Relaxed structures from a DFT study of interstitial H in amorphous In-Ga-Zn oxide (In:Ga:Zn = 2:1:2)

They can include metastable forms and reference structures, such as a clean host or a free molecule. Learned potentials proposed many of the starting structures, and made any amorphous part.

A periodic cell (Ga14HIn28O91Zn28, charge -1), relaxed in HSE06:
162
Lattice="12.7584 0 0 0 12.7584 0 0 0 12.7584" pbc="T T T"
O 3.715 1.804 0.109
O 3.087 8.382 0.063
Zn 11.198 2.925 0.227
Zn 4.487 6.93 0.202
Zn 4.355 10.146 0.162
In 0.547 5.647 0.302
In 8.38 5.388 0.413
O 9.042 0.428 0.503
Zn 10.185 10.61 0.524
Ga 0.59 11.886 0.464
O 10.83 8.62 0.645
In 5.814 2.715 0.692
O 9.539 3.787 1.06
O 6.105 11.019 1.139
In 7.283 9.198 1.152
O 11.683 11.731 1.303
Zn 12.632 8.965 1.422
O 1.62 2.812 1.471
O 8.198 7.183 1.47
O 1.835 12.629 1.62
O 0.89 7.21 1.685
O 11.337 1.932 1.986
O 4.465 3.446 2.049
O 4.111 6.506 1.97
In 9.029 1.855 2.096
O 12.324 4.827 2.079
O 3.631 10.156 2.061
O 7.007 1.938 2.212
In 2.725 8.15 2.206
O 9.013 9.996 2.19
In 3.208 1.677 2.259
Ga 11.359 0.196 2.603
Zn 0.15 3.039 2.627
In 9.864 8.068 2.559
Zn 10.445 4.442 2.678
Ga 2.253 11.236 2.69
O 1.01 9.92 2.796
Ga 4.734 5.052 2.883
O 6.261 8.791 3.104
In 5.332 10.863 3.09
O 4.428 0.159 3.183
O 6.568 5.226 3.165
Zn 12.502 6.558 3.241
Zn 7.115 7.025 3.216
O 11.696 8.498 3.365
O 9.706 0.264 3.484
O 10.453 6.117 3.55
Zn 8.692 11.313 3.479
Zn 6.146 1.059 3.688
O 9.325 3.216 3.844
O 6.933 11.949 3.999
O 12.508 12.417 3.957
O 3.035 8.07 4.243
O 8.595 7.78 4.348
In 12.257 10.265 4.296
O 3.105 2.081 4.369
Zn 7.51 4.012 4.363
O 3.93 5.002 4.533
O 2.492 11.53 4.475
O 12.534 2.638 4.551
O 0.682 6.192 4.913
Ga 3.259 0.357 5.03
O 6.299 2.532 5.037
Zn 2.69 6.367 5.037
O 10.23 10.695 4.976
O 4.888 10.195 5.09
Ga 0.168 0.93 5.22
Ga 9.657 6.414 5.215
Zn 6.06 8.612 5.162
In 2.841 9.714 5.418
Zn 0.412 4.329 5.486
In 10.415 2.901 5.588
In 4.311 3.305 5.633
Zn 9.805 12.507 5.562
O 8.284 5.296 5.713
Zn 9.242 9.158 5.667
O 0.673 9.524 5.872
In 6.315 11.499 6.021
O 4.738 0.206 6.128
Zn 12.699 7.582 6.09
O 1.67 0.623 6.164
O 11.328 4.641 6.158
O 10.653 7.7 6.156
O 7.415 9.685 6.162
O 11.326 0.848 6.282
O 8.079 12.755 6.44
Zn 7.313 1.971 6.597
O 1.935 3.78 6.584
O 9.004 2.72 7.048
O 2.545 6.672 6.968
O 5.693 7.58 7.014
O 5.655 4.311 7.141
In 7.093 5.839 7.344
O 3.033 9.662 7.499
Zn 1.915 1.973 7.553
O 3.924 2.285 7.609
Ga 2.076 5.116 7.832
O 8.465 7.439 7.876
Ga 4.838 0.553 7.966
Zn 11.532 4.774 8.037
In 0.92 9.832 8.008
Ga 11.761 0.377 8.103
O 12.656 8.007 8.063
In 7.042 8.981 8.146
O 5.771 11.486 8.145
In 3.796 7.761 8.158
Zn 10.64 7.792 8.162
O 6.545 1.319 8.361
O 12.398 11.446 8.446
In 8.047 12.361 8.498
O 0.329 1.553 8.581
Ga 4.741 3.654 8.593
O 8.537 10.389 8.612
O 0.564 5.095 8.826
O 10.099 0.499 8.923
Zn 9.555 2.52 8.852
O 3.49 4.926 8.993
O 10.49 6.027 9.092
O 3.588 0.125 9.251
O 11.143 3.437 9.397
O 7.46 5.508 9.414
O 5.061 8.943 9.44
In 3.965 10.809 9.417
Zn 0.433 6.862 9.566
Ga 8.802 6.808 9.763
O 2.431 7.387 9.863
O 1.93 10.231 9.857
O 10.144 8.341 10.082
O 5.43 3.283 10.216
O 7.533 8.252 10.276
H 12.442 9.294 10.278
In 6.87 1.804 10.415
In 0.018 2.588 10.389
In 9.061 10.024 10.537
O 8.773 2.451 10.612
In 12.587 11.076 10.563
O 7.88 12.503 10.584
Zn 10.727 4.847 10.703
Zn 3.128 5.748 10.705
Zn 6.303 4.927 10.805
Ga 5.851 8.068 10.888
O 1.978 2.399 10.975
O 5.013 6.42 11.145
In 9.822 0.607 11.225
In 2.999 0.46 11.293
O 10.614 11.324 11.301
In 1.664 8.751 11.389
O 0.121 7.134 11.526
O 4.063 11.374 11.484
O 9.483 6.111 11.578
O 0.976 12.538 11.55
O 11.549 1.557 11.703
Zn 10.966 7.701 11.716
O 12.192 4.256 11.919
O 6.182 1.141 12.204
O 2.438 4.982 12.339
O 8.305 10.324 12.41
Ga 2.428 3.152 12.591
O 6.661 4.453 12.649
O 5.731 8.581 12.633
O 0.638 10.092 12.69
In 7.268 12.223 12.691

A periodic cell (Ga14HIn28O91Zn28, charge -1), relaxed in r2SCAN:
162
Lattice="12.7584 0 0 0 12.7584 0 0 0 12.7584" pbc="T T T"
O 3.681 1.761 0.094
O 3.143 8.346 0.124
Zn 11.207 2.945 0.207
Zn 4.532 6.876 0.209
Zn 4.384 10.082 0.163
In 0.568 5.655 0.342
In 8.349 5.392 0.424
O 9.038 0.457 0.476
Ga 0.605 11.849 0.478
Zn 10.193 10.588 0.562
In 5.768 2.631 0.66
O 10.834 8.574 0.714
O 9.547 3.813 1.047
O 6.075 10.975 1.098
In 7.313 9.155 1.159
O 11.676 11.742 1.264
O 1.573 2.768 1.459
O 8.215 7.156 1.522
Zn 12.606 8.992 1.513
O 1.932 12.556 1.565
O 0.906 7.238 1.721
O 11.314 1.981 1.943
O 4.11 6.453 1.957
In 9.021 1.873 2.091
O 4.457 3.379 2.07
O 12.341 4.841 2.091
O 3.639 10.132 2.078
O 6.984 1.861 2.167
O 9.01 9.991 2.179
In 3.164 1.628 2.265
In 2.765 8.127 2.267
Ga 11.362 0.231 2.548
Zn 0.124 3.04 2.648
Zn 10.444 4.474 2.665
In 9.885 8.078 2.652
Ga 2.267 11.22 2.744
O 1.005 9.923 2.82
Ga 4.736 5.007 2.869
O 6.276 8.758 3.101
In 5.349 10.831 3.085
O 4.401 0.121 3.225
O 6.57 5.187 3.158
Zn 12.509 6.603 3.268
Zn 7.142 6.982 3.272
O 9.723 0.283 3.459
O 11.717 8.555 3.479
Zn 8.702 11.298 3.5
O 10.52 6.11 3.605
Zn 6.129 1.037 3.667
O 9.303 3.239 3.83
O 12.668 12.586 3.752
O 6.93 11.956 3.98
O 3.221 8.025 4.28
O 3.078 2.05 4.39
Zn 7.504 3.991 4.375
O 8.621 7.699 4.396
O 3.909 4.993 4.513
In 12.346 10.319 4.479
O 2.486 11.463 4.546
O 12.48 2.681 4.584
O 0.696 6.175 4.916
O 10.076 10.683 4.876
O 6.285 2.487 5.033
Ga 3.224 0.318 5.058
Zn 2.692 6.364 5.057
Zn 6.057 8.557 5.136
O 4.931 10.186 5.111
Ga 0.135 0.902 5.195
Ga 9.737 6.333 5.307
Zn 0.333 4.357 5.458
In 2.954 9.648 5.515
Zn 9.836 12.469 5.539
In 10.388 2.907 5.591
In 4.297 3.299 5.595
O 8.266 5.27 5.714
Zn 9.268 9.118 5.671
O 0.913 9.228 5.893
H 12.355 11.334 5.972
In 6.361 11.481 6.016
O 11.201 4.762 6.148
O 7.441 9.639 6.096
O 4.686 0.11 6.211
O 1.64 0.637 6.177
Zn 12.707 7.492 6.163
O 11.277 0.891 6.256
O 10.643 7.699 6.266
O 8.101 12.743 6.437
Zn 7.319 1.912 6.581
O 1.853 3.83 6.576
O 2.504 6.699 6.983
O 5.638 7.571 6.955
O 8.957 2.748 7.054
O 5.597 4.293 7.102
In 7.007 5.856 7.268
Zn 1.781 2.058 7.481
O 3.81 2.352 7.612
O 3.103 9.713 7.694
Ga 2.017 5.144 7.841
Ga 4.707 0.729 7.937
O 8.369 7.416 7.928
In 0.846 9.861 7.912
Zn 11.45 4.881 8.037
Ga 11.714 0.357 8.069
O 12.663 7.975 8.112
In 7.03 9.061 8.102
In 3.81 7.689 8.224
O 6.022 11.123 8.162
O 6.474 1.214 8.309
Zn 10.656 7.954 8.29
O 0.257 1.574 8.543
O 12.297 11.428 8.51
In 8.113 12.253 8.481
Ga 4.702 3.706 8.588
O 8.728 10.286 8.575
O 10.066 0.532 8.912
Zn 9.499 2.556 8.856
O 0.509 5.094 8.858
O 3.479 5.003 8.98
O 10.443 6.149 9.154
O 3.675 0.032 9.257
In 4.181 10.739 9.334
O 11.068 3.528 9.384
O 7.356 5.375 9.356
O 5.18 8.801 9.488
Zn 0.466 6.885 9.609
Ga 8.685 6.627 9.703
O 2.476 7.365 9.934
O 1.417 10.026 9.921
O 10.736 8.74 10.144
O 5.353 3.201 10.193
In 0.004 2.666 10.328
In 6.812 1.701 10.366
O 7.748 8.149 10.415
O 8.689 2.452 10.597
In 9.143 9.975 10.551
In 12.51 11.089 10.603
O 7.875 12.453 10.555
Zn 10.75 4.908 10.745
Zn 6.293 4.798 10.824
Zn 3.154 5.72 10.755
O 1.977 2.388 10.918
Ga 6.006 7.955 10.919
In 9.808 0.641 11.21
O 5.073 6.345 11.165
In 2.99 0.395 11.287
O 3.919 11.171 11.397
O 10.613 11.373 11.354
In 1.705 8.696 11.493
O 11.544 1.611 11.645
O 9.455 6.141 11.56
O 0.139 7.142 11.551
O 0.985 12.538 11.575
Zn 10.963 7.708 11.758
O 12.211 4.286 11.91
O 6.094 1.03 12.156
O 2.45 4.944 12.358
O 8.329 10.3 12.407
Ga 2.38 3.103 12.569
O 5.778 8.511 12.638
O 0.505 10.054 12.629
O 6.651 4.38 12.659
In 7.295 12.189 12.698

A periodic cell (Ga14HIn28O91Zn28, charge -1), relaxed in HSE06:
162
Lattice="12.7584 0 0 0 12.7584 0 0 0 12.7584" pbc="T T T"
O 3.689 1.749 0.085
O 3.132 8.361 0.133
Zn 11.197 2.935 0.201
Zn 4.533 6.911 0.222
Zn 4.378 10.096 0.163
In 0.567 5.647 0.341
In 8.364 5.39 0.412
O 9.025 0.472 0.468
Ga 0.612 11.838 0.489
Zn 10.2 10.577 0.554
In 5.794 2.642 0.666
O 10.836 8.572 0.72
O 9.542 3.815 1.053
O 6.081 10.987 1.098
In 7.309 9.167 1.15
O 11.671 11.757 1.248
O 1.598 2.746 1.474
O 8.216 7.156 1.496
Zn 12.614 8.982 1.522
O 1.93 12.547 1.575
O 0.915 7.231 1.722
O 11.309 1.983 1.942
O 4.462 3.386 2.042
O 4.107 6.458 1.964
In 9.023 1.879 2.091
O 12.352 4.838 2.089
O 3.637 10.131 2.088
O 6.994 1.885 2.18
O 8.999 9.981 2.169
In 3.192 1.624 2.26
In 2.767 8.124 2.273
Ga 11.354 0.232 2.538
Zn 0.134 3.032 2.639
In 9.883 8.082 2.641
Zn 10.456 4.466 2.665
O 0.993 9.94 2.836
Ga 2.269 11.217 2.753
Ga 4.723 5.005 2.868
O 6.274 8.765 3.091
In 5.347 10.834 3.081
O 4.412 0.12 3.205
O 6.548 5.192 3.181
Zn 7.139 6.985 3.23
Zn 12.512 6.599 3.271
O 9.714 0.286 3.441
O 11.708 8.557 3.477
Zn 8.699 11.299 3.485
O 10.511 6.115 3.59
Zn 6.135 1.038 3.668
O 9.31 3.24 3.835
O 12.645 12.586 3.75
O 6.922 11.947 3.984
O 3.191 8.044 4.285
O 3.136 2.05 4.388
Zn 7.509 4.002 4.385
O 8.613 7.703 4.368
O 3.89 4.979 4.505
In 12.343 10.316 4.475
O 2.506 11.473 4.548
O 12.483 2.681 4.578
O 0.696 6.187 4.928
O 10.064 10.684 4.86
O 6.299 2.488 5.05
Ga 3.235 0.327 5.063
Zn 2.698 6.374 5.071
Zn 6.061 8.575 5.134
O 4.927 10.191 5.107
Ga 0.127 0.905 5.182
Ga 9.716 6.345 5.282
Zn 0.333 4.363 5.467
In 2.952 9.666 5.522
Zn 9.843 12.463 5.538
In 10.398 2.911 5.582
In 4.328 3.309 5.592
Zn 9.261 9.12 5.648
O 8.257 5.292 5.729
O 0.922 9.248 5.91
H 12.325 11.319 5.963
In 6.36 11.476 6.014
O 1.638 0.657 6.149
O 11.21 4.74 6.147
O 7.439 9.643 6.1
O 4.69 0.097 6.217
Zn 12.688 7.515 6.152
O 10.622 7.692 6.25
O 11.281 0.891 6.252
O 8.102 12.719 6.448
Zn 7.342 1.888 6.587
O 1.838 3.839 6.595
O 8.98 2.729 7.04
O 2.553 6.692 7.005
O 5.642 7.585 6.975
O 5.577 4.332 7.106
In 7.006 5.873 7.286
Zn 1.78 2.063 7.467
O 3.829 2.352 7.589
O 3.098 9.738 7.713
Ga 4.718 0.737 7.931
Ga 2.022 5.151 7.853
In 0.834 9.862 7.921
Zn 11.461 4.873 8.035
O 8.36 7.431 7.951
Ga 11.722 0.356 8.062
O 12.635 7.996 8.101
In 7.027 9.064 8.095
In 3.807 7.733 8.231
O 6.023 11.119 8.153
O 6.483 1.204 8.315
Zn 10.631 7.919 8.281
O 12.322 11.442 8.514
In 8.114 12.247 8.489
O 0.268 1.558 8.551
Ga 4.697 3.705 8.582
O 8.696 10.288 8.606
Zn 9.532 2.536 8.845
O 0.502 5.146 8.837
O 10.072 0.511 8.903
O 3.439 4.938 9.019
O 10.414 6.114 9.14
O 3.702 0.042 9.263
In 4.221 10.76 9.331
O 11.102 3.505 9.379
O 7.342 5.399 9.362
O 5.189 8.813 9.492
Zn 0.475 6.921 9.597
Ga 8.684 6.632 9.722
O 2.487 7.375 9.939
O 1.342 9.974 9.938
O 10.665 8.676 10.147
O 5.381 3.198 10.169
In 12.756 2.622 10.344
In 6.824 1.704 10.363
O 7.742 8.132 10.453
O 8.7 2.429 10.574
In 9.133 9.951 10.56
In 12.516 11.117 10.606
O 7.866 12.462 10.553
Zn 10.77 4.896 10.726
Zn 6.276 4.804 10.825
Zn 3.149 5.723 10.762
O 1.956 2.365 10.943
Ga 5.998 7.956 10.921
In 9.797 0.624 11.205
O 5.066 6.353 11.182
In 2.99 0.394 11.285
O 10.613 11.356 11.329
O 3.914 11.177 11.38
In 1.69 8.689 11.512
O 11.524 1.591 11.641
O 9.469 6.118 11.562
O 0.143 7.134 11.559
O 0.999 12.521 11.585
Zn 10.962 7.691 11.768
O 12.21 4.272 11.918
O 6.126 1.058 12.164
O 2.431 4.929 12.362
O 8.325 10.315 12.404
Ga 2.385 3.091 12.58
O 5.774 8.531 12.635
O 0.511 10.051 12.647
O 6.676 4.378 12.653
In 7.295 12.197 12.694

A periodic cell (Ga14HIn28O91Zn28, charge -1), relaxed in r2SCAN:
162
Lattice="12.7584 0 0 0 12.7584 0 0 0 12.7584" pbc="T T T"
O 3.106 8.34 0.128
Zn 4.375 10.086 0.14
O 3.685 1.766 0.159
Zn 11.297 2.806 0.199
Zn 4.497 6.895 0.227
In 0.547 5.671 0.344
O 9.087 0.445 0.471
In 8.333 5.321 0.468
Zn 10.228 10.665 0.528
Ga 0.688 11.835 0.604
In 5.77 2.619 0.699
O 10.842 8.606 0.712
O 9.584 3.735 1.016
In 7.346 9.243 1.038
O 6.073 11.047 1.054
O 8.188 7.186 1.399
O 11.729 11.735 1.354
O 1.592 2.794 1.481
Zn 12.622 8.957 1.453
O 0.911 7.228 1.712
O 1.887 12.612 1.793
O 11.387 1.927 1.967
O 4.175 6.516 2.018
In 9.049 1.854 2.079
O 4.449 3.374 2.1
O 12.317 4.859 2.119
O 9.036 10.049 2.15
O 3.663 10.145 2.073
O 7.009 1.861 2.198
In 3.165 1.634 2.316
In 2.746 8.152 2.277
Ga 11.404 0.208 2.645
Zn 10.44 4.441 2.636
In 9.828 8.1 2.565
Zn 0.15 3.074 2.654
O 1.034 9.929 2.777
Ga 2.337 11.195 2.833
Ga 4.743 5.002 2.864
O 6.301 8.827 2.899
O 6.607 5.132 3.036
Zn 6.978 6.975 2.993
In 5.381 10.845 3.066
Zn 12.457 6.583 3.247
O 4.432 0.111 3.277
O 11.695 8.487 3.394
O 9.732 0.309 3.488
O 10.331 6.134 3.465
Zn 8.761 11.325 3.484
Zn 6.168 1.017 3.699
O 9.338 3.23 3.841
O 6.984 11.924 4.016
O 12.581 12.438 3.982
Zn 7.496 3.961 4.33
O 8.38 7.775 4.289
O 3.002 8.108 4.321
In 12.335 10.258 4.301
O 3.108 2.043 4.433
O 3.989 5.039 4.534
O 12.561 2.668 4.552
O 2.578 11.416 4.63
O 0.732 6.144 4.84
O 10.297 10.767 4.847
Zn 6.702 8.794 4.858
O 6.3 2.478 5.043
Ga 3.274 0.309 5.1
Zn 2.732 6.376 5.066
Ga 9.477 6.446 5.098
O 5.102 10.047 5.113
Ga 0.179 0.965 5.24
Zn 0.429 4.332 5.479
Zn 9.827 12.533 5.548
In 10.398 2.96 5.632
In 4.305 3.33 5.623
O 8.217 5.255 5.676
In 3.02 9.647 5.667
Zn 9.616 9.297 5.932
O 0.701 9.464 5.908
O 10.664 7.548 5.962
Zn 12.751 7.467 6.042
In 6.401 11.446 6.063
O 1.671 0.633 6.204
O 7.717 9.708 6.238
O 4.72 0.069 6.259
O 11.3 0.921 6.26
O 11.416 4.612 6.285
O 8.135 12.73 6.495
Zn 7.328 1.921 6.611
O 1.998 3.876 6.555
O 2.526 6.729 6.99
O 8.946 2.797 7.075
O 5.64 4.246 7.118
In 7.044 5.81 7.328
O 5.738 7.495 7.351
Zn 1.843 2.094 7.477
O 3.837 2.351 7.637
O 10.814 9.688 7.585
O 3.128 9.689 7.753
Ga 2.055 5.175 7.86
O 8.527 7.34 7.925
In 0.283 9.813 7.94
Ga 4.758 0.754 7.962
Zn 10.591 7.699 7.955
O 12.659 7.71 7.999
Ga 11.699 0.589 8.109
Zn 11.524 4.9 8.141
H 10.146 10.155 8.145
In 7.099 8.99 8.206
O 6.088 11.101 8.181
O 6.509 1.246 8.34
In 3.817 7.693 8.319
O 0.235 1.847 8.46
O 12.509 11.781 8.544
Ga 4.717 3.72 8.606
In 8.09 12.233 8.564
O 10.038 0.612 8.915
Zn 9.443 2.645 8.892
O 8.69 10.295 8.886
O 0.618 4.967 8.982
O 3.535 5.056 8.983
O 3.735 0.058 9.285
O 10.578 6.26 9.299
In 4.22 10.765 9.309
O 7.483 5.237 9.364
O 11.025 3.578 9.454
Zn 0.438 6.831 9.63
O 5.091 8.877 9.624
Ga 8.728 6.565 9.744
O 0.99 9.845 9.896
O 2.429 7.346 9.985
O 5.344 3.229 10.221
In 0.092 2.845 10.3
O 7.652 8.037 10.322
In 6.856 1.802 10.407
In 12.635 11.418 10.632
O 7.869 12.631 10.578
O 8.737 2.55 10.681
In 9.472 9.605 10.669
Zn 6.313 4.828 10.827
Zn 3.146 5.704 10.775
O 2.044 2.425 10.923
Zn 10.655 4.816 10.873
Ga 5.95 7.953 10.941
In 9.843 0.666 11.185
O 5.059 6.322 11.199
In 3.126 0.445 11.318
O 10.697 11.399 11.326
O 3.841 11.155 11.381
O 11.65 1.579 11.532
In 1.651 8.71 11.492
O 9.412 6.083 11.601
O 0.045 7.158 11.556
Zn 10.903 7.754 11.714
O 1.146 12.608 11.752
O 12.22 4.255 11.964
O 6.06 1.053 12.155
O 8.369 10.35 12.319
O 2.444 4.961 12.395
Ga 2.393 3.114 12.596
O 5.747 8.535 12.648
In 7.317 12.219 12.636
O 6.636 4.349 12.662
O 0.594 10.095 12.7

A periodic cell (Ga14HIn28O91Zn28, charge -1), relaxed in HSE06:
162
Lattice="12.7584 0 0 0 12.7584 0 0 0 12.7584" pbc="T T T"
O 3.695 1.746 0.14
O 3.097 8.36 0.132
Zn 4.374 10.101 0.137
Zn 11.268 2.824 0.203
Zn 4.503 6.932 0.239
In 0.556 5.668 0.341
In 8.359 5.329 0.436
O 9.073 0.466 0.475
Zn 10.238 10.641 0.525
Ga 0.684 11.825 0.599
In 5.805 2.64 0.714
O 10.851 8.604 0.723
O 9.576 3.749 1.032
In 7.345 9.246 1.037
O 6.081 11.053 1.052
O 11.728 11.742 1.347
O 8.197 7.177 1.384
O 1.618 2.768 1.492
Zn 12.634 8.948 1.458
O 0.926 7.221 1.71
O 1.894 12.596 1.776
O 11.378 1.932 1.972
O 4.158 6.519 2.021
In 9.051 1.862 2.086
O 4.443 3.385 2.061
O 12.328 4.856 2.113
O 9.031 10.033 2.15
O 3.665 10.143 2.083
O 7.023 1.907 2.232
In 3.194 1.622 2.3
In 2.751 8.154 2.283
Ga 11.398 0.21 2.635
Zn 0.162 3.066 2.641
Zn 10.45 4.44 2.647
In 9.834 8.098 2.559
O 1.026 9.944 2.781
Ga 2.34 11.195 2.831
Ga 4.718 5 2.864
O 6.3 8.829 2.881
Zn 6.989 6.967 2.97
O 6.567 5.139 3.076
In 5.384 10.851 3.057
Zn 12.468 6.578 3.242
O 4.445 0.108 3.255
O 11.694 8.486 3.399
O 9.729 0.309 3.479
O 10.325 6.14 3.46
Zn 8.765 11.325 3.474
Zn 6.175 1.016 3.706
O 9.348 3.233 3.856
O 6.983 11.913 4.02
O 12.564 12.44 3.978
Zn 7.493 3.964 4.341
O 8.375 7.775 4.263
O 2.977 8.129 4.329
In 12.332 10.26 4.293
O 3.161 2.037 4.422
O 12.569 2.667 4.546
O 3.946 5.018 4.522
O 2.591 11.426 4.623
O 0.728 6.153 4.849
Zn 6.713 8.815 4.826
O 10.3 10.768 4.842
Ga 3.282 0.315 5.103
O 6.305 2.472 5.066
Zn 2.73 6.391 5.082
Ga 9.459 6.454 5.083
O 5.104 10.056 5.096
Ga 0.172 0.966 5.228
Zn 0.434 4.333 5.482
Zn 9.835 12.533 5.548
In 10.404 2.963 5.634
In 4.321 3.335 5.62
O 8.205 5.275 5.687
In 3.025 9.669 5.665
Zn 9.609 9.305 5.928
O 0.681 9.497 5.916
O 10.64 7.55 5.955
Zn 12.722 7.488 6.023
In 6.399 11.434 6.065
O 1.672 0.654 6.179
O 7.705 9.698 6.235
O 4.721 0.051 6.264
O 11.308 0.921 6.264
O 11.424 4.592 6.29
O 8.138 12.703 6.506
Zn 7.348 1.894 6.619
O 1.989 3.879 6.572
O 2.565 6.722 7.013
O 8.965 2.775 7.068
O 5.617 4.277 7.115
In 7.037 5.818 7.34
O 5.74 7.495 7.398
Zn 1.838 2.098 7.471
O 3.85 2.348 7.621
O 10.773 9.688 7.595
O 3.175 9.708 7.739
Ga 2.07 5.176 7.871
O 8.517 7.346 7.931
Zn 10.575 7.687 7.947
In 0.215 9.814 7.934
Ga 4.762 0.757 7.956
O 12.641 7.72 7.979
Ga 11.702 0.582 8.114
Zn 11.552 4.886 8.145
In 7.103 8.986 8.205
H 10.09 10.129 8.158
O 6.1 11.089 8.177
O 6.511 1.229 8.345
In 3.817 7.728 8.323
O 0.246 1.822 8.486
Ga 4.718 3.714 8.599
O 12.504 11.773 8.553
In 8.089 12.225 8.571
O 10.042 0.597 8.917
Zn 9.467 2.635 8.893
O 8.68 10.293 8.894
O 0.623 5.002 8.974
O 3.516 5.008 9.012
O 3.759 0.063 9.292
O 10.563 6.245 9.28
In 4.248 10.78 9.308
O 7.473 5.251 9.363
O 11.047 3.57 9.461
Zn 0.459 6.861 9.611
O 5.076 8.892 9.643
Ga 8.723 6.568 9.744
O 0.916 9.789 9.893
O 2.444 7.357 9.987
O 5.371 3.22 10.199
In 0.072 2.801 10.328
O 7.639 8.037 10.318
In 6.855 1.784 10.409
In 12.614 11.383 10.632
O 7.858 12.616 10.579
O 8.729 2.517 10.662
In 9.453 9.609 10.674
Zn 6.303 4.827 10.828
Zn 10.715 4.864 10.848
Zn 3.15 5.708 10.781
Ga 5.943 7.957 10.939
O 2.014 2.4 10.95
In 9.829 0.659 11.188
O 5.06 6.33 11.215
In 3.09 0.436 11.311
O 10.688 11.403 11.324
O 3.832 11.167 11.371
In 1.647 8.706 11.493
O 11.617 1.581 11.552
O 9.418 6.082 11.583
O 0.058 7.152 11.558
Zn 10.923 7.785 11.706
O 1.123 12.575 11.733
O 12.226 4.256 11.972
O 6.115 1.085 12.188
O 8.366 10.353 12.328
O 2.432 4.944 12.394
Ga 2.407 3.101 12.606
O 5.753 8.548 12.642
In 7.327 12.22 12.641
O 6.663 4.358 12.663
O 0.596 10.086 12.699

A periodic cell (Ga14In28O91Zn28), relaxed in r2SCAN:
161
Lattice="12.7584 0 0 0 12.7584 0 0 0 12.7584" pbc="T T T"
O 3.694 1.734 0.101
Zn 12.412 2.007 0.113
O 3.055 8.324 0.09
O 0.635 9.934 0.068
Zn 4.328 10.085 0.117
Zn 4.446 6.909 0.225
In 0.524 5.535 0.348
O 9.159 0.412 0.374
Zn 10.261 10.55 0.414
In 8.116 5.332 0.619
O 10.802 8.511 0.636
In 5.75 2.589 0.732
Ga 0.726 11.648 0.661
In 7.369 9.276 0.925
O 9.493 3.815 0.963
O 6.12 11.069 0.955
O 1.385 2.585 1.205
O 11.711 11.652 1.282
O 8.127 7.246 1.358
Zn 12.581 8.859 1.497
O 0.894 7.144 1.719
O 11.466 1.776 1.81
In 9.131 1.876 1.925
O 1.818 12.566 1.868
O 4.314 3.387 2.018
O 4.176 6.537 2.03
O 3.643 10.153 2.044
O 12.33 4.831 2.148
O 9.052 10.057 2.078
In 3.11 1.56 2.235
O 7.082 1.951 2.2
In 2.696 8.158 2.251
Zn 10.427 4.495 2.539
In 9.771 8.1 2.544
Ga 11.383 0.101 2.606
Zn 0.104 3.038 2.614
Ga 4.709 4.98 2.831
O 6.315 8.918 2.825
O 6.605 5.151 2.865
Zn 6.849 7.043 2.934
O 1.025 9.898 2.863
Ga 2.332 11.16 2.894
In 5.388 10.891 2.983
O 4.481 0.138 3.134
Zn 12.441 6.576 3.265
O 11.648 8.514 3.337
O 9.706 0.295 3.395
O 10.337 6.165 3.471
Zn 8.763 11.293 3.451
Zn 6.202 1.03 3.663
O 9.375 3.24 3.751
O 6.995 11.913 3.984
O 12.516 12.398 3.999
Zn 7.51 3.981 4.175
O 8.288 7.754 4.208
O 3.035 2.034 4.329
O 2.971 8.105 4.306
In 12.272 10.227 4.36
O 12.572 2.693 4.481
O 4.024 5.015 4.536
O 2.601 11.426 4.672
Zn 6.78 8.912 4.78
O 0.71 6.17 4.869
O 6.308 2.548 4.951
Zn 2.731 6.363 5.041
O 10.237 10.805 4.952
Ga 3.185 0.358 5.12
Ga 9.447 6.567 5.092
O 5.103 10.058 5.074
Ga 0.092 0.998 5.196
Zn 0.459 4.313 5.402
Zn 9.719 12.639 5.474
In 10.257 3.094 5.625
In 4.294 3.254 5.594
O 8.277 5.237 5.601
In 3.004 9.626 5.665
O 10.572 7.704 6.014
O 0.572 9.444 6.022
In 6.331 11.498 6.021
O 4.739 0.279 6.109
Zn 12.645 7.454 6.079
O 1.582 0.675 6.177
O 11.183 1.048 6.178
O 11.444 4.65 6.248
Zn 9.635 9.577 6.341
O 7.638 9.685 6.348
O 8.047 0.065 6.457
O 2.026 3.858 6.498
Zn 7.183 2.172 6.681
O 2.544 6.717 6.976
O 8.865 2.988 7.157
O 5.766 4.036 7.161
In 7.232 5.533 7.42
Zn 1.833 2.075 7.492
O 5.831 7.19 7.505
O 3.82 2.284 7.637
O 3.21 9.613 7.711
Ga 2.144 5.134 7.804
Ga 4.819 0.619 7.968
Ga 11.614 0.735 8.021
In 12.728 9.835 8.019
Zn 11.718 4.729 8.059
O 8.675 7.047 8.084
O 12.489 7.545 8.064
Zn 10.526 7.73 8.089
O 10.61 9.755 8.073
O 5.765 11.635 8.105
In 7.12 8.692 8.216
O 0.056 2.137 8.279
In 3.871 7.637 8.294
O 6.51 1.426 8.421
O 12.556 11.986 8.418
In 7.946 12.356 8.503
Ga 4.725 3.599 8.619
O 9.979 0.77 8.867
Zn 9.489 2.837 8.941
O 0.715 4.921 8.976
O 3.595 5.023 8.951
O 8.052 10.359 8.999
O 3.543 0.069 9.215
In 4.127 10.776 9.257
O 7.619 5.075 9.509
O 5.131 8.934 9.517
O 10.912 4.011 9.588
Zn 0.488 6.784 9.643
O 2.421 7.37 9.947
O 0.83 9.948 9.918
Ga 8.716 6.547 10.022
In 0.087 3.051 10.179
O 10.229 7.836 10.155
O 5.318 3.235 10.284
In 9.525 9.828 10.269
O 7.541 7.94 10.363
O 7.938 0.002 10.532
In 6.968 1.965 10.477
In 12.703 11.796 10.495
Zn 3.128 5.711 10.732
O 1.996 2.389 10.838
O 8.947 2.615 10.843
Zn 6.217 4.896 10.817
Ga 5.846 8.026 10.929
In 9.912 0.624 11.127
O 11.896 1.27 11.14
O 10.774 11.303 11.148
O 4.987 6.372 11.178
In 3.161 0.424 11.261
O 3.861 11.143 11.336
In 1.576 8.713 11.447
Zn 10.237 4.029 11.594
O 0.084 6.989 11.562
O 9.42 5.841 11.703
Zn 10.886 7.33 11.905
O 1.247 12.541 11.898
O 12.232 3.904 12.089
O 6.153 1.087 12.153
O 8.49 10.288 12.163
O 2.44 4.926 12.351
Ga 2.456 3.093 12.474
In 7.382 12.192 12.53
O 6.53 4.327 12.632
O 5.691 8.564 12.645
